Relaxed crystal structures

Ru4ZnP2 (P4/mmm), relaxed in r2SCAN:
{"group": "P4/mmm", "cell": {"a": 4.031, "c": 5.677}, "sites": [["Ru", "4i", 0, 0.5, 0.2585], ["Zn", "1c", 0.5, 0.5, 0], ["P", "1a", 0, 0, 0], ["P", "1d", 0.5, 0.5, 0.5]]}

BaRu4Sn6 (I-42m), relaxed in r2SCAN:
{"group": "I-42m", "cell": {"a": 7.02, "c": 9.812}, "sites": [["Ba", "2a", 0, 0, 0], ["Ru", "8i", 0.1594, 0.1594, 0.4152], ["Sn", "4c", 0, 0.5, 0], ["Sn", "8i", 0.1849, 0.1849, 0.7031]]}

Ru5PtGa6 (Immm), relaxed in r2SCAN:
{"group": "Immm", "cell": {"a": 4.252, "b": 6.019, "c": 12.764}, "sites": [["Ru", "2a", 0, 0, 0], ["Ru", "4i", 0, 0, 0.341], ["Ru", "4j", 0.5, 0, 0.1693], ["Pt", "2d", 0.5, 0, 0.5], ["Ga", "4h", 0, 0.2625, 0.5], ["Ga", "8l", 0, 0.2436, 0.1705]]}

TiRu4Al3 (Im-3m), relaxed in r2SCAN:
{"group": "Im-3m", "cell": {"a": 6.005}, "sites": [["Ti", "2a", 0, 0, 0], ["Al", "6b", 0, 0.5, 0.5], ["Ru", "8c", 0.25, 0.25, 0.25]]}
